Relaxed structures: P63/mmc La(0001) on I-42d CuInTe2(103)

12 cells of La(0001) on 2 of CuInTe2(103), with [1-100] along [010]; the film is strained by −0.5% and −4.4% in the plane and +3.2% along its normal. The learned potential PET-MAD placed the film on the substrate, for up to three pairs of terminations. DFT then relaxed up to 6 Å on each side of the interface, with the rest of the substrate held and the rest of the film rigid, and the same atoms of each slab alone.

The strained slab of P63/mmc La(0001) alone (La48), relaxed in r2SCAN+rVV10:
48
Lattice="6.2088 0 0 0 22.3801 0 0 0 22.4" pbc="T T F"
La 2.544 1.558 6.912
La 5.671 3.371 6.919
La 2.534 5.295 6.937
La 5.663 7.086 6.899
La 2.546 9.016 6.916
La 5.67 10.826 6.915
La 2.534 12.757 6.939
La 5.67 14.543 6.901
La 2.541 16.476 6.913
La 5.672 18.29 6.916
La 2.537 20.215 6.938
La 5.666 22.003 6.905
La 4.636 1.524 9.735
La 4.637 8.983 9.736
La 4.636 16.444 9.734
La 1.557 3.438 9.775
La 4.658 5.267 9.75
La 1.548 7.194 9.77
La 1.555 10.897 9.772
La 4.66 12.725 9.751
La 1.551 14.655 9.775
La 1.559 18.358 9.774
La 4.657 20.181 9.751
La 1.55 22.115 9.771
La 2.511 1.565 12.841
La 5.616 3.43 12.841
La 2.511 5.295 12.841
La 5.616 7.16 12.841
La 2.511 9.025 12.841
La 5.616 10.89 12.841
La 2.511 12.755 12.841
La 5.616 14.62 12.841
La 2.511 16.485 12.841
La 5.616 18.35 12.841
La 2.511 20.215 12.841
La 5.616 22.08 12.841
La 0.533 1.575 15.648
La 3.637 3.441 15.648
La 0.533 5.306 15.648
La 3.637 7.17 15.648
La 0.533 9.036 15.648
La 3.637 10.901 15.648
La 0.533 12.765 15.648
La 3.637 14.63 15.648
La 0.533 16.495 15.648
La 3.637 18.36 15.648
La 0.533 20.226 15.648
La 3.637 22.091 15.648

The interface (Cu28In28La48Te56), relaxed in r2SCAN+rVV10:
160
Lattice="6.2088 0 0 0 22.3801 0 0 0 48" pbc="T T F"
Te 4.527 6.762 7.119
Te 1.423 17.952 7.119
Te 4.436 2.164 7.92
Te 1.331 13.354 7.92
In 5.678 4.656 8.22
In 2.574 15.846 8.22
Te 1.497 8.886 8.774
Te 4.602 20.076 8.774
In 5.788 0.133 9.216
In 2.684 11.323 9.216
Cu 3.192 6.914 9.285
Cu 0.087 18.104 9.285
Te 1.759 4.774 9.834
Te 4.864 15.965 9.834
Cu 3.209 2.626 10.156
Cu 0.104 13.816 10.156
Te 1.695 0.633 10.903
Te 4.799 11.823 10.903
In 0.015 9.356 11.109
In 3.119 20.546 11.109
Te 4.415 7.272 11.562
Te 1.31 18.462 11.562
In 0.021 5.164 12.013
In 3.126 16.354 12.013
Te 4.661 2.844 12.297
Te 1.557 14.034 12.297
Cu 0 0.846 12.855
Cu 3.104 12.036 12.855
Te 1.765 9.884 13.285
Te 4.869 21.074 13.285
Cu 3.104 7.733 13.715
Cu 0 18.923 13.715
Te 1.552 5.758 14.263
Te 4.657 16.948 14.263
In 3.104 3.429 14.575
In 0 14.62 14.575
Te 1.34 1.278 15.006
Te 4.444 12.468 15.006
In 0 10.316 15.436
In 3.104 21.506 15.436
Te 4.657 7.988 15.748
Te 1.552 19.178 15.748
Cu 0 6.013 16.297
Cu 3.104 17.203 16.297
Te 4.869 3.862 16.727
Te 1.765 15.052 16.727
Cu 0 1.71 17.157
Cu 3.104 12.9 17.157
Te 1.552 10.926 17.705
Te 4.657 22.116 17.705
In 3.104 8.597 18.017
In 0 19.787 18.017
Te 1.34 6.445 18.448
Te 4.444 17.636 18.448
In 3.104 4.294 18.878
In 0 15.484 18.878
Te 1.552 1.965 19.19
Te 4.657 13.156 19.19
Cu 0 11.181 19.738
Cu 3.104 22.371 19.738
Te 4.869 9.029 20.169
Te 1.765 20.219 20.169
Cu 0 6.878 20.599
Cu 3.104 18.068 20.599
Te 4.657 4.903 21.147
Te 1.552 16.093 21.147
In 0 2.575 21.459
In 3.104 13.764 21.459
Te 4.444 0.423 21.89
Te 1.34 11.613 21.89
In 3.104 9.461 22.32
In 0 20.651 22.32
Te 1.552 7.133 22.632
Te 4.657 18.323 22.632
Cu 3.104 5.158 23.18
Cu 0 16.348 23.18
Te 1.765 3.007 23.61
Te 4.869 14.197 23.61
Cu 3.104 0.855 24.041
Cu 0 12.045 24.041
Te 4.657 10.07 24.589
Te 1.552 21.26 24.589
In 0 7.742 24.901
In 3.104 18.932 24.901
Te 4.444 5.59 25.331
Te 1.34 16.78 25.331
In 6.173 3.425 25.745
In 3.054 14.639 25.689
Te 1.688 12.21 25.927
Te 4.695 1.037 26.013
Cu 6.15 21.369 26.587
Cu 3.124 10.201 26.651
Te 1.614 8.213 27.137
Te 4.729 19.33 27.224
Cu 3.165 6.194 27.489
Cu 0.008 17.266 27.458
Te 1.67 4.132 27.916
In 6.05 12.674 27.914
Te 4.691 15.19 27.93
In 2.93 1.56 28.176
Te 4.419 10.62 28.832
Te 1.363 21.638 28.789
Te 1.548 17.489 29.528
Te 5.077 2.526 29.802
Te 4.411 6.912 29.817
Cu 2.907 15.271 29.803
In 1.265 7.339 29.903
In 4.354 20.695 29.9
Cu 0.21 4.754 30.108
Te 1.413 13.201 30.263
La 4.676 17.458 30.453
Cu 2.518 10.546 30.644
Cu 6.038 0.2 30.674
La 4.521 13.253 31.161
La 2.932 4.458 31.262
La 2.805 0.816 31.632
La 5.747 9.719 31.603
La 1.487 19.913 31.594
La 1.425 15.738 32.357
La 5.942 6.182 32.638
La 2.781 8.352 32.556
La 6.065 2.33 32.761
La 5.006 20.868 32.925
La 1.739 11.874 33.114
La 4.382 15.307 34.757
La 1.217 17.523 35.135
La 4.291 18.812 35.089
La 4.426 4.223 35.192
La 4.628 11.693 35.209
La 1.548 2.493 35.332
La 1.596 6.089 35.295
La 4.59 8.117 35.255
La 1.416 21.156 35.293
La 4.323 0.482 35.412
La 1.184 13.858 35.432
La 1.281 9.791 35.5
La 2.27 0.556 38.291
La 5.375 2.421 38.291
La 2.27 4.286 38.291
La 5.375 6.151 38.291
La 2.27 8.016 38.291
La 5.375 9.881 38.291
La 2.27 11.746 38.291
La 5.375 13.611 38.291
La 2.27 15.476 38.291
La 5.375 17.341 38.291
La 2.27 19.206 38.291
La 5.375 21.071 38.291
La 0.292 0.566 41.098
La 3.396 2.431 41.098
La 0.292 4.296 41.098
La 3.396 6.161 41.098
La 0.292 8.026 41.098
La 3.396 9.891 41.098
La 0.292 11.756 41.098
La 3.396 13.621 41.098
La 0.292 15.486 41.098
La 3.396 17.351 41.098
La 0.292 19.216 41.098
La 3.396 21.081 41.098
